Relaxed structures: Pna21 CdP2(100) on C2/c Ba2ZnO3(001)

5 cells of CdP2(100) on 4 of Ba2ZnO3(001), with [012] along [010]; the film is strained by −1.2% and −4.7% in the plane and +2.8% along its normal. The learned potential PET-MAD placed the film on the substrate, for up to three pairs of terminations. DFT then relaxed up to 6 Å on each side of the interface, with the rest of the substrate held and the rest of the film rigid, and the same atoms of each slab alone.

The interface (48 Ba, 40 Cd, 72 O, 80 P and 24 Zn atoms), relaxed in r2SCAN+rVV10:
264
Lattice="0 11.3282 0 -11.6056 0 0 0 0 51.2" pbc="T T F"
O -10.901 4.355 6.779
O -5.098 4.355 6.779
O -7.999 10.02 6.779
O -2.196 10.02 6.779
Ba -8.427 4.28 7.094
Ba -2.624 4.28 7.094
Ba -11.329 9.944 7.094
Ba -5.526 9.944 7.094
O -8.69 1.947 7.942
O -2.887 1.947 7.942
O -11.592 7.611 7.942
O -5.789 7.611 7.942
Zn -8.353 0.021 8.111
Zn -2.55 0.021 8.111
Zn -11.254 5.685 8.111
Zn -5.451 5.685 8.111
Ba -11.277 2.322 8.153
Ba -5.474 2.322 8.153
Ba -8.376 7.986 8.153
Ba -2.573 7.986 8.153
O -9.6 5.615 9.237
O -3.797 5.615 9.237
O -6.698 11.279 9.237
O -0.895 11.279 9.237
O -6.741 4.572 9.271
O -0.938 4.572 9.271
O -9.642 10.236 9.271
O -3.84 10.236 9.271
Zn -8.001 5.649 10.356
Zn -2.198 5.649 10.356
Zn -10.902 11.313 10.356
Zn -5.099 11.313 10.356
Ba -8.02 2.306 10.541
Ba -2.217 2.306 10.541
Ba -10.921 7.97 10.541
Ba -5.118 7.97 10.541
O -10.65 1.919 10.754
O -4.847 1.919 10.754
O -7.749 7.583 10.754
O -1.946 7.583 10.754
Ba -10.914 4.479 11.463
Ba -5.111 4.479 11.463
Ba -8.013 10.143 11.463
Ba -2.21 10.143 11.463
O -8.167 4.546 11.998
O -2.364 4.546 11.998
O -11.068 10.21 11.998
O -5.266 10.21 11.998
O -7.858 1.118 12.86
O -2.055 1.118 12.86
O -10.759 6.782 12.86
O -4.957 6.782 12.86
Ba -10.905 1.177 13.372
Ba -5.103 1.177 13.372
Ba -8.004 6.841 13.372
Ba -2.201 6.841 13.372
O -11.204 3.725 14.095
O -5.401 3.725 14.095
O -8.303 9.389 14.095
O -2.5 9.389 14.095
Ba -8.001 3.339 14.343
Ba -2.198 3.339 14.343
Ba -10.902 9.003 14.343
Ba -5.099 9.003 14.343
Zn -10.913 5.641 14.476
Zn -5.11 5.641 14.476
Zn -8.012 11.305 14.476
Zn -2.209 11.305 14.476
O -9.273 1.077 15.562
O -3.471 1.077 15.562
O -9.273 5.631 15.562
O -3.471 5.631 15.562
O -6.372 6.741 15.562
O -0.569 6.741 15.562
O -6.372 11.295 15.562
O -0.569 11.295 15.562
Zn -7.634 5.641 16.649
Zn -1.831 5.641 16.649
Zn -10.535 11.305 16.649
Zn -4.733 11.305 16.649
Ba -10.546 3.339 16.782
Ba -4.743 3.339 16.782
Ba -7.645 9.003 16.782
Ba -1.842 9.003 16.782
O -7.343 3.725 17.03
O -1.54 3.725 17.03
O -10.244 9.389 17.03
O -4.442 9.389 17.03
Ba -7.642 1.177 17.752
Ba -1.839 1.177 17.752
Ba -10.543 6.841 17.752
Ba -4.74 6.841 17.752
O -10.689 1.118 18.265
O -4.886 1.118 18.265
O -7.787 6.782 18.265
O -1.985 6.782 18.265
O -10.38 4.546 19.127
O -4.577 4.546 19.127
O -7.478 10.21 19.127
O -1.676 10.21 19.127
Ba -7.602 4.483 19.643
Ba -1.792 4.473 19.677
Ba -10.527 10.141 19.67
Ba -4.695 10.155 19.654
O -7.934 1.94 20.445
O -2.104 1.912 20.381
O -10.742 7.559 20.395
O -5.042 7.6 20.357
Ba -7.671 8.01 20.538
Ba -10.534 2.292 20.58
Ba -4.663 2.34 20.551
Ba -1.788 7.946 20.61
Zn -4.703 5.664 20.735
Zn -7.671 0.003 20.776
Zn -10.53 5.625 20.766
Zn -1.756 11.323 20.768
O -3.051 5.766 21.738
O -6.002 0.049 21.795
O -0.073 0.234 21.79
O -8.876 5.5 21.823
O -0.117 4.472 21.893
O -5.934 4.6 21.882
O -8.926 10.236 21.895
O -3.011 10.261 21.879
Zn -4.342 0.059 22.883
Zn -1.477 5.595 22.947
Zn -7.215 5.802 22.852
Ba -7.044 2.347 22.997
Ba -10.142 7.845 23.034
Ba -4.471 7.868 22.957
O -4.166 1.978 23.148
O -1.045 7.463 23.122
O -6.995 7.722 23.078
Zn -10.255 11.236 23.129
Ba -1.615 2.065 23.159
O -9.41 1.572 23.869
Ba -9.937 4.168 23.883
Ba -7.214 10.091 23.942
O -2.001 4.255 24.229
Ba -1.753 9.578 24.211
Ba -4.495 4.271 24.271
O -10.889 9.827 24.317
O -4.651 10.102 24.294
O -7.425 4.805 24.475
Cd -8.981 1.657 26.137
Cd -6.855 6.199 26.115
Cd -4.271 10.986 26.246
Cd -1.716 4.309 26.364
P -4.21 7.183 26.372
Cd -10.913 8.947 26.403
P -1.797 0.55 26.467
P -6.46 2.57 26.46
P -10.944 5.106 26.592
P -8.47 9.352 26.688
P -10.265 3.353 27.677
P -3.424 5.649 27.665
P -4.39 8.922 27.727
P -1.086 10.236 27.691
P -5.652 1.074 27.759
P -2.03 2.24 27.818
P -6.707 4.298 27.803
P -11.272 6.812 27.874
P -7.859 7.722 27.909
P -8.94 11.118 27.88
P -4.921 4.664 28.948
P -2.61 9.215 28.916
P -7.153 0.133 29.035
P -0.2 2.438 28.953
P -9.49 6.876 29.08
Cd -1.8 6.803 29.345
Cd -11.061 0.016 29.37
Cd -4.069 2.285 29.38
Cd -8.711 4.451 29.37
Cd -6.302 9.072 29.405
Cd -7.536 1.139 31.277
Cd -0.572 3.405 31.277
Cd -5.215 5.67 31.277
Cd -9.857 7.936 31.277
Cd -2.893 10.201 31.277
P -3.71 1.268 31.67
P -8.352 3.534 31.67
P -1.389 5.799 31.67
P -6.031 8.065 31.67
P -10.673 10.331 31.67
P -5.495 1.032 32.837
P -10.138 3.298 32.837
P -3.174 5.563 32.837
P -7.816 7.829 32.837
P -0.853 10.095 32.837
P -2.159 2.212 32.899
P -6.802 4.477 32.899
P -11.444 6.743 32.899
P -4.481 9.008 32.899
P -9.123 11.274 32.899
P -10.004 1.511 34.081
P -3.041 3.776 34.081
P -7.683 6.042 34.081
P -0.719 8.308 34.081
P -5.362 10.573 34.081
Cd -0.824 0.705 34.493
Cd -5.467 2.971 34.493
Cd -10.109 5.237 34.493
Cd -3.145 7.502 34.493
Cd -7.788 9.768 34.493
Cd -8.945 1.84 36.352
Cd -1.981 4.106 36.352
Cd -6.624 6.371 36.352
Cd -11.266 8.637 36.352
Cd -4.303 10.903 36.352
P -1.879 0.378 36.766
P -6.522 2.644 36.766
P -11.164 4.91 36.766
P -4.2 7.175 36.766
P -8.843 9.441 36.766
P -5.64 1.078 37.946
P -10.282 3.344 37.946
P -3.319 5.61 37.946
P -7.961 7.875 37.946
P -0.998 10.141 37.946
P -2.012 2.168 38.008
P -6.654 4.434 38.008
P -11.296 6.7 38.008
P -4.333 8.965 38.008
P -8.975 11.231 38.008
P -7.191 0.134 39.174
P -0.228 2.4 39.174
P -4.87 4.666 39.174
P -9.512 6.931 39.174
P -2.549 9.197 39.174
Cd -11.018 0.005 39.567
Cd -4.054 2.271 39.567
Cd -8.696 4.536 39.567
Cd -1.733 6.802 39.567
Cd -6.375 9.068 39.567
Cd -7.556 1.152 41.441
Cd -0.592 3.417 41.441
Cd -5.234 5.683 41.441
Cd -9.877 7.949 41.441
Cd -2.913 10.214 41.441
P -3.726 1.271 41.845
P -8.368 3.537 41.845
P -1.405 5.803 41.845
P -6.047 8.068 41.845
P -10.689 10.334 41.845
P -5.522 0.966 43.006
P -10.164 3.232 43.006
P -3.201 5.497 43.006
P -7.843 7.763 43.006
P -0.88 10.028 43.006
P -9.189 0.035 43.065
P -2.226 2.301 43.065
P -6.868 4.566 43.065
P -11.51 6.832 43.065
P -4.547 9.098 43.065
Cd -0.592 0.862 44.242
Cd -5.234 3.128 44.242
Cd -9.877 5.393 44.242
Cd -2.913 7.659 44.242
Cd -7.555 9.925 44.242
P -9.786 1.598 44.434
P -2.823 3.864 44.434
P -7.465 6.13 44.434
P -0.502 8.395 44.434
P -5.144 10.661 44.434

The strained slab of Pna21 CdP2(100) alone (40 Cd and 80 P atoms), relaxed in r2SCAN+rVV10:
120
Lattice="0 11.3282 0 -11.6056 0 0 0 0 32" pbc="T T F"
P -1.61 0.406 6.969
P -6.252 2.671 6.969
P -10.895 4.937 6.968
P -3.931 7.203 6.969
P -8.573 9.468 6.969
Cd -8.664 1.953 7.146
Cd -1.7 4.219 7.146
Cd -6.342 6.485 7.146
Cd -10.985 8.751 7.146
Cd -4.021 11.016 7.146
P -5.653 1.114 8.343
P -10.295 3.38 8.343
P -3.331 5.645 8.343
P -7.974 7.911 8.343
P -1.01 10.177 8.343
P -1.992 2.053 8.384
P -6.634 4.319 8.383
P -11.276 6.584 8.384
P -4.313 8.85 8.384
P -8.955 11.116 8.384
P -7.173 0.108 9.564
P -0.209 2.374 9.564
P -4.851 4.639 9.564
P -9.493 6.905 9.564
P -2.53 9.171 9.564
Cd -4.029 2.245 9.964
Cd -8.671 4.511 9.964
Cd -1.708 6.777 9.964
Cd -6.35 9.042 9.964
Cd -10.992 11.308 9.964
Cd -7.497 1.102 11.854
Cd -0.533 3.368 11.854
Cd -5.175 5.633 11.854
Cd -9.818 7.899 11.854
Cd -2.854 10.164 11.854
P -3.671 1.231 12.247
P -8.313 3.497 12.247
P -1.349 5.762 12.247
P -5.992 8.028 12.247
P -10.634 10.294 12.247
P -5.456 0.995 13.414
P -10.098 3.261 13.414
P -3.135 5.526 13.414
P -7.777 7.792 13.414
P -0.814 10.058 13.414
P -2.12 2.175 13.476
P -6.763 4.44 13.476
P -11.405 6.706 13.476
P -4.441 8.972 13.476
P -9.084 11.237 13.476
P -9.965 1.474 14.658
P -3.001 3.739 14.658
P -7.644 6.005 14.658
P -0.68 8.271 14.658
P -5.322 10.536 14.658
Cd -0.785 0.668 15.07
Cd -5.427 2.934 15.07
Cd -10.07 5.2 15.07
Cd -3.106 7.465 15.07
Cd -7.749 9.731 15.07
Cd -8.906 1.803 16.929
Cd -1.942 4.069 16.929
Cd -6.584 6.334 16.929
Cd -11.227 8.6 16.929
Cd -4.263 10.866 16.929
P -1.84 0.341 17.343
P -6.482 2.607 17.343
P -11.125 4.873 17.343
P -4.161 7.138 17.343
P -8.804 9.404 17.343
P -5.601 1.041 18.523
P -10.243 3.307 18.523
P -3.28 5.573 18.523
P -7.922 7.838 18.523
P -0.958 10.104 18.523
P -1.973 2.131 18.584
P -6.615 4.397 18.584
P -11.257 6.663 18.584
P -4.294 8.928 18.584
P -8.936 11.194 18.584
P -7.152 0.097 19.751
P -0.189 2.363 19.751
P -4.831 4.629 19.751
P -9.473 6.894 19.751
P -2.51 9.16 19.751
Cd -4.015 2.234 20.144
Cd -8.657 4.499 20.144
Cd -1.694 6.765 20.144
Cd -6.336 9.03 20.144
Cd -10.978 11.296 20.144
Cd -7.516 1.115 22.018
Cd -0.553 3.38 22.018
Cd -5.195 5.646 22.018
Cd -9.837 7.912 22.018
Cd -2.874 10.177 22.018
P -3.687 1.234 22.422
P -8.329 3.5 22.422
P -1.366 5.766 22.422
P -6.008 8.031 22.422
P -10.65 10.297 22.422
P -5.482 0.929 23.583
P -2.187 2.264 23.642
P -10.125 3.195 23.583
P -6.829 4.529 23.642
P -3.161 5.46 23.583
P -11.471 6.795 23.642
P -7.804 7.726 23.583
P -4.508 9.061 23.642
P -0.84 9.991 23.583
P -9.15 11.326 23.642
Cd -0.553 0.825 24.819
Cd -5.195 3.091 24.819
Cd -9.837 5.356 24.819
Cd -2.874 7.622 24.819
Cd -7.516 9.888 24.819
P -9.747 1.561 25.011
P -2.784 3.827 25.011
P -7.426 6.093 25.011
P -0.463 8.358 25.011
P -5.105 10.624 25.011
